Relaxed point defects in BiSr3Br3 (I4132)

Each is one defect in a periodic cell, named by the atoms that it adds and removes. Nearby atoms may have rearranged, and its site needn't be the most stable one. Unless it was free, the lattice is the bulk crystal's, which may come from another functional.

One Br vacancy (Bi8Br23Sr24, charge -1), relaxed in r2SCAN+rVV10:
55
Lattice="0 0 -12.8761 0 12.8761 0 12.8761 0 0" pbc="T T T"
Sr 1.655 4.866 -11.46
Bi 1.614 1.595 -11.253
Br 8.053 1.607 -11.267
Sr 11.254 1.583 -11.277
Sr 8.027 4.819 -11.25
Bi 11.262 4.824 -11.27
Br 8.066 8.038 -11.266
Sr 11.277 8.058 -11.306
Sr 1.608 11.251 -11.3
Br 4.823 11.274 -11.257
Sr 4.851 1.612 -11.238
Br 4.875 4.787 -11.197
Br 1.589 8.074 -11.224
Br 11.272 11.259 -11.24
Br 11.276 1.601 -8.062
Br 1.575 4.822 -8.105
Sr 1.631 8 -8.054
Sr 8.021 8.038 -8.078
Sr 4.845 11.261 -8.068
Sr 1.614 1.642 -8.033
Br 4.826 1.577 -8.037
Br 8.053 4.846 -8.043
Sr 11.27 4.798 -8.042
Bi 11.262 8.047 -8.049
Br 4.83 8.061 -8.025
Bi 1.609 11.255 -8.036
Br 8.047 11.252 -8.033
Sr 11.248 11.289 -8.047
Br 1.632 1.565 -4.854
Br 11.217 4.832 -4.867
Br 1.608 8.076 -4.859
Sr 4.82 1.645 -4.837
Br 8.03 1.607 -4.821
Br 4.874 4.827 -4.845
Sr 8.049 4.803 -4.845
Sr 4.794 8.012 -4.808
Sr 11.298 8.028 -4.798
Bi 8.046 8.053 -4.836
Br 11.262 11.243 -4.846
Sr 1.585 11.271 -4.781
Bi 4.831 11.265 -4.829
Sr 8.071 11.294 -4.819
Sr 11.439 4.806 -1.657
Br 11.228 1.545 -1.575
Bi 4.841 1.608 -1.602
Sr 8.076 1.592 -1.602
Sr 1.572 1.803 -1.648
Bi 8.05 4.829 -1.612
Sr 4.661 4.871 -1.583
Br 4.878 8.082 -1.612
Sr 8.046 8.063 -1.585
Br 11.221 8.068 -1.612
Br 1.646 11.325 -1.603
Sr 4.827 11.257 -1.578
Br 8.044 11.26 -1.627

One Bi vacancy (Bi7Br24Sr24, charge +3), relaxed in r2SCAN+rVV10:
55
Lattice="0 0 -12.8761 0 12.8761 0 12.8761 0 0" pbc="T T T"
Sr 1.658 11.037 -11.413
Bi 11.471 4.627 -11.274
Sr 1.759 5.054 -11.32
Br 1.634 8.046 -11.292
Br 8.126 7.97 -11.272
Sr 11.257 7.996 -11.334
Br 4.751 11.348 -11.267
Br 11.423 11.274 -11.349
Sr 11.043 1.463 -11.228
Br 8.051 1.587 -11.247
Br 4.827 4.68 -11.189
Sr 8.102 4.839 -11.209
Sr 5.059 1.566 -11.119
Br 1.687 4.821 -8.208
Bi 1.608 11.467 -8.249
Br 11.345 1.61 -8.133
Br 4.673 1.688 -8.055
Br 8.129 4.835 -8.062
Bi 11.312 8.049 -8.1
Sr 8.028 8.051 -8.075
Sr 4.889 11.296 -8.058
Br 8.047 11.276 -8.06
Sr 11.205 11.278 -8.081
Sr 11.297 4.82 -7.993
Sr 1.67 8.097 -8.038
Br 4.818 8.127 -8.043
Sr 1.563 1.756 -7.819
Sr 8.05 4.808 -4.852
Br 1.609 8.124 -4.907
Sr 1.547 11.255 -4.879
Br 11.275 11.262 -4.912
Br 1.587 1.633 -4.827
Br 7.971 1.61 -4.755
Sr 4.84 1.673 -4.777
Br 11.276 4.821 -4.837
Sr 4.807 8.029 -4.829
Bi 8.047 8.048 -4.833
Sr 11.287 8.048 -4.815
Bi 4.782 11.314 -4.829
Sr 8.066 11.289 -4.834
Br 4.835 4.82 -4.75
Sr 1.466 1.661 -1.835
Sr 11.278 4.798 -1.68
Sr 7.999 1.547 -1.624
Bi 8.05 4.781 -1.568
Sr 4.823 4.893 -1.581
Br 4.822 8.05 -1.602
Br 11.263 7.967 -1.606
Sr 8.049 8.067 -1.593
Sr 4.801 11.207 -1.6
Br 7.969 11.277 -1.618
Br 1.534 11.425 -1.601
Br 11.274 1.531 -1.466
Br 1.613 4.757 -1.539
Bi 4.63 1.612 -1.408

One Sr vacancy (Bi8Br24Sr23, charge -2), relaxed in r2SCAN+rVV10:
55
Lattice="0 0 -12.8761 0 12.8761 0 12.8761 0 0" pbc="T T T"
Br 8.03 1.612 -11.368
Br 4.854 4.823 -11.3
Bi 11.267 4.83 -11.277
Br 8.063 8.005 -11.276
Br 1.579 8.051 -11.313
Sr 11.288 8.064 -11.282
Br 4.839 11.242 -11.303
Br 11.262 11.233 -11.291
Sr 1.612 11.273 -11.259
Sr 4.785 1.596 -11.178
Sr 11.249 1.566 -11.217
Sr 1.652 4.804 -11.18
Sr 8.037 4.774 -11.228
Bi 1.578 1.607 -11.119
Br 10.711 1.556 -8.178
Br 5.368 1.487 -8.1
Br 1.695 5.053 -8.099
Sr 8.044 8.029 -8.072
Bi 11.265 8.019 -8.052
Sr 1.642 8.131 -8.082
Sr 4.848 11.318 -8.093
Sr 11.311 11.358 -8.06
Sr 11.469 4.664 -8.023
Br 8.129 4.863 -8.047
Br 4.869 8.07 -8.041
Br 8.064 11.168 -8.047
Bi 1.643 11.415 -8.049
Sr 4.619 1.639 -4.996
Sr 8.044 4.782 -4.876
Sr 4.781 8.033 -4.859
Sr 8.055 11.307 -4.883
Sr 1.562 11.351 -4.851
Br 7.964 1.611 -4.796
Br 4.848 4.843 -4.809
Br 11.244 4.85 -4.817
Bi 8.036 8.042 -4.823
Sr 11.294 8.048 -4.83
Br 1.596 8.092 -4.823
Br 11.238 11.233 -4.832
Bi 4.825 11.26 -4.827
Br 1.515 1.557 -4.601
Br 8.032 11.258 -1.655
Bi 4.83 1.607 -1.64
Sr 8.052 1.586 -1.63
Br 11.226 1.615 -1.587
Br 1.621 4.835 -1.566
Sr 4.799 4.83 -1.61
Bi 8.054 4.834 -1.616
Sr 11.311 4.797 -1.628
Br 4.851 8.039 -1.637
Br 11.24 8.019 -1.621
Sr 8.046 8.069 -1.589
Br 1.639 11.22 -1.606
Sr 4.806 11.253 -1.594
Sr 1.576 1.574 -1.525

One Sr vacancy (Bi8Br24Sr23, charge -1, atomic moments summing to 0.6 μB), relaxed in r2SCAN+rVV10:
55
Lattice="0 0 -12.8761 0 12.8761 0 12.8761 0 0" pbc="T T T"
Br 8.046 1.576 -11.355
Sr 1.61 11.099 -11.433
Br 4.83 11.175 -11.35
Br 11.268 11.185 -11.357
Br 4.872 4.744 -11.26
Bi 11.325 4.766 -11.255
Br 1.599 7.979 -11.308
Br 8.085 7.961 -11.286
Sr 11.28 8.007 -11.309
Sr 4.859 1.525 -11.159
Sr 11.211 1.518 -11.165
Sr 8.07 4.749 -11.214
Sr 1.7 4.721 -11.043
Bi 1.598 1.419 -10.847
Bi 1.622 11.687 -8.236
Br 5.384 1.521 -8.087
Br 10.696 1.57 -8.142
Sr 8.045 8.035 -8.096
Bi 11.289 8.072 -8.076
Sr 1.644 8.25 -8.131
Br 4.839 8.154 -8.077
Br 8.047 11.181 -8.083
Sr 4.884 11.37 -8.14
Sr 11.236 11.376 -8.132
Sr 11.476 4.696 -7.986
Br 8.174 4.886 -8.042
Br 1.713 5.169 -8.022
Sr 4.615 1.673 -4.961
Sr 8.045 4.787 -4.87
Sr 4.768 8.039 -4.887
Br 1.579 8.264 -4.932
Bi 4.769 11.281 -4.893
Sr 8.023 11.319 -4.909
Br 11.221 11.272 -4.913
Sr 1.517 11.489 -4.934
Br 7.92 1.615 -4.773
Br 4.844 4.853 -4.766
Br 11.247 4.891 -4.807
Bi 8.021 8.054 -4.847
Sr 11.281 8.084 -4.839
Br 1.502 1.634 -4.487
Br 4.842 8.029 -1.671
Br 1.618 11.226 -1.678
Sr 4.813 11.227 -1.652
Br 8.009 11.247 -1.698
Bi 4.804 1.583 -1.586
Sr 8.049 1.561 -1.625
Sr 4.81 4.821 -1.573
Bi 8.071 4.809 -1.603
Sr 11.325 4.771 -1.621
Br 11.249 7.987 -1.631
Sr 8.045 8.052 -1.605
Br 11.254 1.579 -1.504
Sr 1.572 1.527 -1.407
Br 1.637 4.727 -1.393

One interstitial Br atom (Bi8Br25Sr24, charge +1), relaxed in r2SCAN+rVV10:
57
Lattice="0 0 -12.8761 0 12.8761 0 12.8761 0 0" pbc="T T T"
Bi 1.615 2.223 -11.883
Sr 11.113 1.335 -11.373
Sr 1.698 11.502 -11.384
Br 8.42 7.911 -11.274
Sr 11.599 7.948 -11.337
Br 11.417 11.163 -11.313
Br 8.05 1.58 -11.238
Bi 11.8 4.511 -11.19
Sr 8.352 4.777 -11.208
Br 4.853 11.432 -11.165
Br 5.185 4.809 -11.074
Sr 4.988 1.714 -10.99
Sr 2.15 5.368 -10.949
Br 1.786 8.428 -10.915
Sr 1.523 1.726 -8.282
Br 11.245 1.51 -8.215
Bi 1.611 11.39 -8.17
Br 8.169 4.811 -8.064
Sr 8.052 8.011 -8.081
Bi 11.324 7.973 -8.086
Sr 11.236 11.224 -8.058
Br 4.838 8.086 -7.976
Br 8.049 11.235 -8.014
Sr 4.862 11.279 -8.004
Br 4.68 1.66 -7.942
Sr 11.358 4.743 -7.909
Br 1.721 4.865 -7.854
Sr 1.667 8.133 -7.882
Br 1.436 1.259 -5.209
Br 10.999 4.809 -4.87
Sr 1.554 11.101 -4.909
Br 11.259 11.193 -4.865
Sr 7.936 4.79 -4.816
Br 1.61 8.005 -4.788
Sr 11.274 7.963 -4.798
Bi 8.047 8.052 -4.833
Bi 4.774 11.305 -4.753
Sr 8.045 11.3 -4.79
Br 7.675 1.618 -4.692
Sr 4.498 1.679 -4.73
Br 4.792 4.825 -4.678
Sr 4.821 8.017 -4.744
Br 1.153 4.034 -3.122
Sr 1.065 1.282 -2.149
Sr 11.483 4.709 -1.666
Br 10.907 1.417 -1.589
Sr 7.743 1.551 -1.557
Br 11.299 7.901 -1.607
Sr 8.158 8.035 -1.571
Br 5.098 8.089 -1.59
Br 1.498 11.06 -1.644
Br 7.924 11.283 -1.59
Bi 8.045 4.758 -1.538
Sr 4.608 4.889 -1.484
Sr 4.734 11.127 -1.523
Bi 4.296 1.534 -1.289
Br 2.061 6.343 -0.815

One interstitial Br atom (Bi8Br25Sr24, charge -1), relaxed in r2SCAN+rVV10:
57
Lattice="0 0 -12.8761 0 12.8761 0 12.8761 0 0" pbc="T T T"
Sr 11.262 1.398 -11.453
Sr 1.441 11.263 -11.481
Sr 4.857 1.615 -11.255
Br 8.049 1.634 -11.336
Br 4.825 4.833 -11.264
Sr 1.619 4.857 -11.266
Br 4.795 11.308 -11.278
Bi 1.648 1.649 -11.228
Sr 8.017 4.82 -11.208
Bi 11.252 4.772 -11.245
Br 1.541 8.048 -11.239
Br 8.028 8.014 -11.193
Sr 11.225 8.073 -11.182
Br 10.749 11.144 -10.727
Br 11.307 1.599 -8.083
Sr 1.668 8.015 -8.053
Bi 1.63 11.251 -8.104
Sr 4.876 11.281 -8.107
Sr 1.611 1.619 -8.019
Br 4.831 1.611 -8.05
Br 1.611 4.826 -8.045
Sr 11.282 4.77 -8
Br 8.066 4.878 -8.004
Br 4.872 8.065 -8.001
Sr 8.063 8.088 -8.016
Bi 11.306 8.015 -7.949
Br 8.06 11.273 -7.947
Sr 11.273 11.293 -7.828
Sr 4.821 1.667 -4.859
Br 1.684 8.026 -4.858
Bi 4.927 11.305 -4.862
Br 1.635 1.539 -4.826
Br 8.016 1.684 -4.847
Br 4.877 4.871 -4.81
Sr 8.086 4.861 -4.814
Br 11.271 4.925 -4.814
Sr 4.861 8.062 -4.792
Bi 8.107 8.106 -4.77
Sr 1.695 11.223 -4.804
Sr 8.145 11.356 -4.8
Sr 11.356 8.077 -4.732
Br 11.354 11.26 -4.698
Br 11.139 2.142 -2.095
Sr 8.067 1.695 -1.65
Br 2.155 10.754 -1.735
Sr 1.397 1.431 -1.613
Bi 4.77 1.629 -1.624
Br 1.597 4.792 -1.572
Sr 4.769 4.875 -1.593
Bi 8.013 4.926 -1.571
Sr 11.291 5.047 -1.602
Br 4.929 8.059 -1.605
Sr 5.052 11.273 -1.585
Br 8.181 11.354 -1.617
Sr 8.078 8.144 -1.521
Br 11.259 8.177 -1.523
Br 12.188 12.172 -0.693

One interstitial Bi atom (Bi9Br24Sr24, charge +1), relaxed in r2SCAN+rVV10:
57
Lattice="0 0 -12.8761 0 12.8761 0 12.8761 0 0" pbc="T T T"
Bi 11.795 4.764 -11.4
Sr 11.48 8.051 -11.437
Br 11.424 11.214 -11.366
Sr 11.209 1.511 -11.309
Br 8.057 1.666 -11.322
Sr 8.328 4.845 -11.347
Br 8.297 7.987 -11.34
Sr 1.76 11.08 -11.328
Sr 4.904 1.648 -11.162
Br 1.844 7.993 -11.172
Br 4.929 11.34 -11.247
Bi 1.616 1.45 -11.09
Br 5.168 4.798 -11.133
Sr 2.196 5.018 -10.432
Br 8.173 4.849 -8.175
Bi 11.291 8.011 -8.179
Sr 8.027 8.06 -8.152
Br 11.168 1.594 -8.124
Sr 11.309 4.786 -8.071
Br 8.046 11.283 -8.068
Sr 11.218 11.261 -8.14
Bi 1.608 11.364 -8.139
Br 4.676 1.708 -7.984
Sr 1.641 8.143 -8.022
Br 4.811 8.129 -8.038
Sr 4.875 11.357 -8.04
Sr 1.462 1.676 -7.847
Br 1.575 4.823 -7.498
Br 11.154 4.804 -4.973
Br 1.607 8.24 -5.019
Sr 7.997 4.846 -4.922
Sr 11.306 8.018 -4.877
Bi 8.045 8.111 -4.9
Sr 1.574 11.245 -4.913
Br 11.279 11.249 -4.918
Br 1.381 1.519 -4.764
Br 7.807 1.673 -4.775
Sr 4.624 1.768 -4.813
Br 4.861 4.905 -4.836
Sr 4.784 8.087 -4.803
Bi 4.802 11.385 -4.794
Sr 8.066 11.362 -4.845
Br 1.599 5.799 -2.593
Sr 11.464 4.807 -1.852
Sr 1.061 0.81 -1.781
Bi 8.041 4.875 -1.663
Br 11.226 8.052 -1.695
Br 10.941 1.472 -1.58
Sr 7.775 1.679 -1.629
Sr 4.606 5.058 -1.593
Sr 8.089 8.133 -1.636
Br 4.933 8.183 -1.59
Br 1.64 10.738 -1.597
Sr 4.792 11.29 -1.568
Br 7.93 11.381 -1.635
Bi 4.325 1.739 -1.53
Bi 1.575 3.592 -0.324

One interstitial Bi atom (Bi9Br24Sr24, charge +3), loosely relaxed in r2SCAN+rVV10:
57
Lattice="0 0 -12.8761 0 12.8761 0 12.8761 0 0" pbc="T T T"
Sr 1.546 10.683 -11.683
Br 11.257 11.066 -11.457
Sr 11.283 1.321 -11.374
Bi 11.383 4.573 -11.424
Sr 11.263 7.91 -11.426
Br 4.759 11.087 -11.364
Br 8.181 1.442 -11.34
Sr 8.155 4.637 -11.316
Br 1.521 7.74 -11.257
Br 8.103 7.79 -11.339
Sr 5.099 1.365 -11.223
Bi 1.768 0.996 -11.056
Br 5.071 4.543 -11.104
Bi 1.367 3.893 -10.946
Bi 1.499 11.596 -8.436
Br 11.176 1.638 -8.175
Bi 11.156 8.036 -8.171
Sr 1.471 8.136 -8.176
Sr 7.947 8.1 -8.19
Sr 4.771 11.32 -8.185
Br 7.895 11.27 -8.204
Sr 11.058 11.289 -8.247
Sr 11.349 4.82 -8.088
Sr 4.61 4.877 -8.105
Br 7.79 4.857 -8.133
Br 4.656 7.961 -8.091
Br 4.649 1.794 -7.978
Sr 1.387 1.917 -7.741
Br 1.62 5.024 -7.211
Br 11.144 11.276 -5.088
Br 4.866 4.785 -5.002
Br 11.158 4.835 -4.981
Br 1.459 8.292 -5.024
Bi 4.664 11.272 -4.989
Sr 7.958 11.277 -4.961
Br 7.91 1.59 -4.867
Sr 8.045 4.778 -4.866
Bi 7.895 8.02 -4.942
Sr 11.165 8.075 -4.888
Sr 1.414 11.39 -4.929
Sr 4.64 8.04 -4.758
Br 1.561 1.629 -4.719
Sr 4.767 1.617 -4.731
Br 1.585 4.774 -2.121
Sr 11.339 4.773 -1.855
Br 7.95 11.238 -1.782
Br 1.585 11.407 -1.781
Sr 8.102 1.516 -1.697
Sr 8.001 8.043 -1.663
Br 11.201 7.951 -1.705
Sr 4.793 11.241 -1.702
Br 11.313 1.552 -1.625
Sr 1.556 1.76 -1.571
Bi 7.999 4.773 -1.641
Br 4.777 8.069 -1.622
Bi 4.789 1.632 -1.491
Sr 4.64 4.914 -1.381

One interstitial Bi atom (Bi9Br24Sr24, charge -1), relaxed in r2SCAN+rVV10:
57
Lattice="0 0 -12.8761 0 12.8761 0 12.8761 0 0" pbc="T T T"
Br 6.701 10.773 -12.594
Sr 1.008 11.16 -11.718
Bi 1.337 1.539 -11.406
Br 1.274 7.911 -11.398
Sr 10.999 1.552 -11.28
Sr 1.428 4.765 -11.303
Sr 4.627 1.39 -11.196
Br 7.84 1.593 -11.213
Br 4.599 4.711 -11.158
Br 10.86 11.192 -11.185
Sr 7.798 4.749 -11.054
Bi 11.062 4.756 -11.099
Sr 11.048 7.957 -11.141
Br 7.958 7.83 -10.952
Bi 4.118 10.829 -10.713
Bi 1.851 11.261 -8.429
Sr 1.825 8.003 -8.267
Sr 1.59 1.666 -8.176
Br 1.569 4.805 -8.104
Sr 11.383 11.262 -8.126
Br 11.288 1.557 -8.019
Br 4.748 1.726 -7.964
Sr 11.244 4.786 -7.867
Bi 11.407 8.044 -7.913
Sr 8.115 8.069 -7.873
Br 8.254 11.312 -7.938
Br 8.067 4.878 -7.826
Br 4.956 8.005 -7.772
Sr 5.163 11.384 -7.775
Sr 1.754 11.302 -5.072
Br 11.508 11.352 -5.056
Br 1.592 1.602 -5.005
Br 1.693 8.164 -4.988
Sr 4.784 1.754 -4.801
Br 7.953 1.792 -4.779
Sr 8.263 11.459 -4.774
Br 4.807 4.923 -4.711
Sr 8.003 4.952 -4.653
Br 11.221 4.951 -4.662
Sr 4.856 8.099 -4.706
Sr 11.368 8.166 -4.651
Bi 8.114 8.202 -4.632
Bi 4.955 11.365 -4.579
Br 9.169 11.646 -1.994
Br 1.201 11.381 -1.944
Sr 1.378 1.722 -1.773
Bi 4.631 1.629 -1.574
Sr 7.907 1.581 -1.553
Br 11.135 1.89 -1.603
Br 1.426 4.895 -1.598
Br 4.556 8.001 -1.636
Sr 4.652 4.882 -1.487
Sr 11.098 4.963 -1.474
Bi 7.874 4.964 -1.424
Br 11.155 8.114 -1.419
Sr 4.312 11.221 -1.378
Sr 7.846 8.407 -1.335

One interstitial Bi atom (Bi9Br24Sr24, charge -3), loosely relaxed in r2SCAN+rVV10:
57
Lattice="0 0 -12.8761 0 12.8761 0 12.8761 0 0" pbc="T T T"
Sr 1.555 4.989 -11.626
Br 4.739 4.897 -11.5
Br 1.578 8.212 -11.55
Br 4.919 11.537 -11.37
Bi 1.546 1.715 -11.283
Br 8.326 8.386 -11.318
Sr 1.735 11.349 -11.277
Sr 11.19 1.715 -11.199
Sr 4.791 1.79 -11.235
Br 7.976 1.87 -11.187
Bi 11.18 4.958 -11.179
Sr 11.381 8.198 -11.241
Br 11.381 11.385 -11.211
Sr 7.859 5.218 -10.999
Br 2.029 5.08 -8.757
Bi 5.17 7.846 -8.499
Sr 1.968 8.099 -8.229
Sr 5.111 11.155 -8.18
Br 11.296 1.641 -8.095
Br 4.893 1.74 -8.052
Bi 1.825 11.429 -8.06
Bi 11.563 8.137 -8
Sr 8.302 8.196 -8.002
Sr 11.491 11.372 -7.99
Sr 1.687 1.87 -7.943
Br 8.494 4.849 -7.869
Sr 11.687 4.884 -7.877
Br 8.363 11.509 -7.931
Br 0.929 3.988 -5.917
Sr 4.995 8.04 -5.181
Sr 4.872 1.65 -4.869
Bi 5.063 11.318 -4.857
Br 4.888 4.849 -4.798
Sr 7.996 5 -4.777
Br 1.781 7.977 -4.833
Sr 11.464 8.13 -4.755
Sr 1.843 11.035 -4.842
Br 11.496 11.319 -4.764
Sr 8.274 11.447 -4.787
Br 8.096 1.774 -4.68
Bi 8.247 8.229 -4.734
Br 1.818 1.083 -4.603
Br 10.973 5.095 -4.564
Br 1.526 4.814 -1.86
Sr 4.76 4.988 -1.699
Br 4.915 8.172 -1.692
Sr 1.557 1.59 -1.64
Bi 4.808 1.723 -1.609
Br 1.746 11.261 -1.593
Sr 4.926 11.337 -1.641
Br 8.134 11.46 -1.556
Br 11.192 1.719 -1.535
Sr 8.019 1.78 -1.496
Sr 11.2 4.948 -1.537
Bi 7.977 5.005 -1.454
Br 11.334 8.139 -1.55
Sr 8.099 8.237 -1.54

One interstitial Bi atom (Bi9Br24Sr24, charge +2, atomic moments summing to 0.6 μB), loosely relaxed in r2SCAN+rVV10:
57
Lattice="0 0 -12.8761 0 12.8761 0 12.8761 0 0" pbc="T T T"
Sr 11.228 1.471 -11.369
Bi 11.26 4.745 -11.43
Sr 11.288 8.076 -11.44
Sr 1.542 11.1 -11.402
Sr 4.975 1.444 -11.286
Br 8.093 1.547 -11.335
Sr 8.066 4.731 -11.34
Br 8.095 7.887 -11.343
Br 1.51 8.09 -11.332
Br 4.742 11.212 -11.294
Br 11.236 11.224 -11.342
Bi 1.646 1.5 -11.232
Bi 1.302 4.418 -11.14
Br 4.994 4.623 -11.135
Br 11.201 1.613 -8.193
Br 7.749 4.827 -8.151
Sr 1.498 8.021 -8.182
Bi 11.171 7.958 -8.179
Sr 7.981 8.062 -8.17
Sr 4.61 4.795 -8.105
Sr 11.462 4.766 -8.09
Br 4.692 7.871 -8.066
Sr 4.773 11.215 -8.115
Br 7.942 11.219 -8.135
Sr 11.149 11.244 -8.143
Bi 1.542 11.292 -8.149
Br 4.702 1.716 -8.037
Sr 1.445 1.625 -7.947
Br 1.654 4.806 -7.217
Br 4.893 4.738 -5.003
Br 11.16 4.785 -4.983
Br 1.509 8.088 -4.963
Br 11.172 11.193 -4.979
Br 1.577 1.489 -4.851
Br 7.929 1.56 -4.879
Sr 8.064 4.743 -4.884
Bi 7.933 7.984 -4.933
Sr 11.201 8.008 -4.904
Sr 1.476 11.22 -4.852
Bi 4.738 11.209 -4.9
Sr 7.997 11.24 -4.902
Sr 4.761 1.545 -4.792
Sr 4.681 7.993 -4.745
Br 1.556 4.693 -2.317
Sr 11.327 4.791 -1.848
Sr 8.063 1.522 -1.692
Sr 1.545 1.669 -1.729
Bi 7.976 4.777 -1.661
Sr 8.004 8.033 -1.668
Br 11.194 7.962 -1.723
Br 7.955 11.222 -1.712
Br 1.58 11.342 -1.662
Bi 4.789 1.605 -1.583
Br 11.268 1.601 -1.632
Br 4.795 8.022 -1.614
Sr 4.771 11.21 -1.637
Sr 4.601 4.861 -1.476

One interstitial Bi atom (Bi9Br24Sr24, charge -2, atomic moments summing to 0.7 μB), loosely relaxed in r2SCAN+rVV10:
57
Lattice="0 0 -12.8761 0 12.8761 0 12.8761 0 0" pbc="T T T"
Sr 1.32 11.228 -11.417
Bi 1.436 1.627 -11.273
Sr 11.099 1.612 -11.272
Br 1.285 7.987 -11.288
Sr 4.71 1.361 -11.168
Br 7.935 1.605 -11.209
Br 4.671 4.728 -11.178
Sr 1.488 4.845 -11.225
Sr 11.036 8.064 -11.192
Br 11.027 11.269 -11.219
Sr 7.852 4.738 -11.106
Bi 11.108 4.839 -11.139
Br 7.922 7.808 -11.037
Bi 4.507 10.827 -10.96
Sr 1.641 8.082 -8.13
Bi 1.624 11.311 -8.112
Sr 11.26 11.302 -8.111
Br 11.213 1.626 -8.023
Sr 1.542 1.662 -8.044
Br 1.506 4.857 -8.027
Bi 11.23 8.064 -7.96
Br 4.699 1.717 -7.934
Sr 11.187 4.826 -7.913
Br 8.003 4.885 -7.891
Sr 7.954 8.101 -7.948
Sr 4.907 11.332 -7.857
Br 8.101 11.309 -7.932
Br 4.785 7.955 -7.787
Br 11.41 11.243 -5.093
Br 1.553 1.641 -4.857
Br 1.569 8.12 -4.881
Sr 1.62 11.314 -4.88
Sr 4.744 1.68 -4.782
Br 7.882 1.763 -4.846
Sr 8.156 11.414 -4.791
Br 4.771 4.869 -4.711
Sr 7.963 4.894 -4.708
Br 11.183 4.94 -4.712
Sr 4.751 8.054 -4.718
Bi 8.009 8.144 -4.694
Sr 11.254 8.148 -4.715
Bi 4.87 11.305 -4.628
Br 9.56 11.929 -2.271
Br 1.253 11.384 -1.742
Sr 7.967 1.484 -1.553
Bi 4.699 1.58 -1.559
Sr 1.455 1.687 -1.637
Br 4.579 7.914 -1.634
Br 11.267 1.992 -1.533
Sr 4.689 4.807 -1.492
Bi 7.922 4.824 -1.478
Br 1.49 4.896 -1.534
Sr 11.157 5 -1.505
Br 11.099 8.123 -1.49
Sr 7.819 8.154 -1.419
Sr 4.444 11.156 -1.394
Br 7.148 10.819 -0.238

One interstitial Sr atom (Bi8Br24Sr25, charge +2), relaxed in r2SCAN+rVV10:
57
Lattice="0 0 -12.8761 0 12.8761 0 12.8761 0 0" pbc="T T T"
Br 11.333 11.244 -11.395
Bi 1.598 1.596 -11.278
Br 8.07 1.639 -11.275
Br 4.848 4.833 -11.264
Br 4.896 11.299 -11.262
Sr 4.871 1.647 -11.197
Bi 11.295 4.83 -11.249
Sr 1.679 4.87 -11.23
Sr 8.027 4.857 -11.178
Sr 11.3 8.024 -11.176
Br 1.599 8.069 -11.236
Br 8.124 8.075 -11.23
Sr 1.762 11.239 -11.23
Sr 11.24 1.645 -11.115
Sr 4.899 11.298 -8.057
Br 8.105 11.294 -8.055
Br 4.833 1.609 -8.028
Br 11.3 1.615 -7.98
Sr 1.648 1.677 -8.004
Br 1.611 4.847 -8.043
Sr 11.301 4.82 -7.976
Br 8.114 4.885 -8.005
Sr 1.697 8.025 -8.016
Br 4.871 8.111 -7.992
Sr 8.042 8.073 -8.03
Bi 11.306 8.094 -7.987
Bi 1.626 11.293 -8.046
Sr 11.274 11.325 -8
Sr 1.701 11.297 -4.851
Sr 8.073 11.355 -4.921
Br 1.641 1.596 -4.805
Br 8.076 1.645 -4.75
Sr 4.859 1.696 -4.85
Sr 8.073 4.845 -4.834
Br 11.294 4.822 -4.77
Br 4.887 4.87 -4.762
Sr 4.847 8.041 -4.804
Sr 11.356 7.957 -4.803
Br 1.647 8.12 -4.799
Bi 8.118 8.118 -4.757
Bi 4.889 11.305 -4.783
Br 11.349 11.267 -4.648
Bi 4.829 1.627 -1.58
Sr 8.023 1.698 -1.574
Sr 1.645 1.761 -1.635
Br 1.615 4.896 -1.577
Sr 4.82 4.9 -1.574
Bi 8.094 4.888 -1.569
Sr 11.325 4.872 -1.602
Br 4.822 8.106 -1.583
Br 1.482 11.331 -1.633
Sr 4.874 11.273 -1.552
Br 8.231 11.349 -1.611
Sr 11.297 11.299 -1.58
Br 11.244 1.485 -1.545
Sr 7.955 8.072 -1.52
Br 11.264 8.233 -1.528

One interstitial Sr atom (Bi8Br24Sr25, charge +1, atomic moments summing to 0.2 μB), relaxed in r2SCAN+rVV10:
57
Lattice="0 0 -12.8761 0 12.8761 0 12.8761 0 0" pbc="T T T"
Br 11.344 11.248 -11.377
Bi 1.603 1.598 -11.274
Br 8.066 1.639 -11.27
Br 4.851 4.829 -11.261
Br 4.901 11.286 -11.255
Sr 4.862 1.638 -11.205
Bi 11.3 4.832 -11.249
Sr 1.668 4.862 -11.234
Sr 8.037 4.863 -11.186
Sr 11.3 8.034 -11.189
Br 1.606 8.068 -11.24
Br 8.116 8.082 -11.226
Sr 1.747 11.239 -11.233
Sr 11.24 1.636 -11.13
Br 8.095 11.304 -8.061
Br 4.827 1.615 -8.027
Br 11.288 1.619 -7.969
Sr 1.628 1.673 -8.012
Sr 11.3 4.827 -7.984
Br 1.617 4.851 -8.041
Br 8.106 4.885 -8.01
Sr 1.684 8.031 -8.019
Br 4.866 8.108 -7.985
Sr 8.052 8.078 -8.022
Bi 11.299 8.095 -7.988
Bi 1.627 11.298 -8.041
Sr 4.892 11.299 -8.048
Sr 11.27 11.325 -8.022
Sr 8.082 11.352 -4.91
Br 1.644 1.604 -4.803
Br 8.076 1.644 -4.758
Sr 4.861 1.691 -4.846
Br 11.306 4.814 -4.777
Br 4.895 4.869 -4.768
Sr 8.093 4.852 -4.83
Sr 4.855 8.048 -4.794
Sr 11.357 7.974 -4.793
Br 1.653 8.115 -4.796
Bi 8.116 8.116 -4.756
Sr 1.686 11.298 -4.845
Bi 4.886 11.303 -4.779
Br 11.345 11.273 -4.655
Br 11.249 1.493 -1.552
Bi 4.834 1.624 -1.579
Sr 8.035 1.689 -1.576
Sr 1.638 1.753 -1.633
Br 1.623 4.904 -1.586
Sr 4.827 4.89 -1.575
Bi 8.095 4.883 -1.575
Sr 11.327 4.874 -1.604
Br 4.82 8.096 -1.569
Br 1.489 11.338 -1.632
Sr 11.297 11.288 -1.573
Br 8.227 11.35 -1.618
Sr 7.972 8.074 -1.52
Br 11.252 8.215 -1.528
Sr 4.865 11.268 -1.549
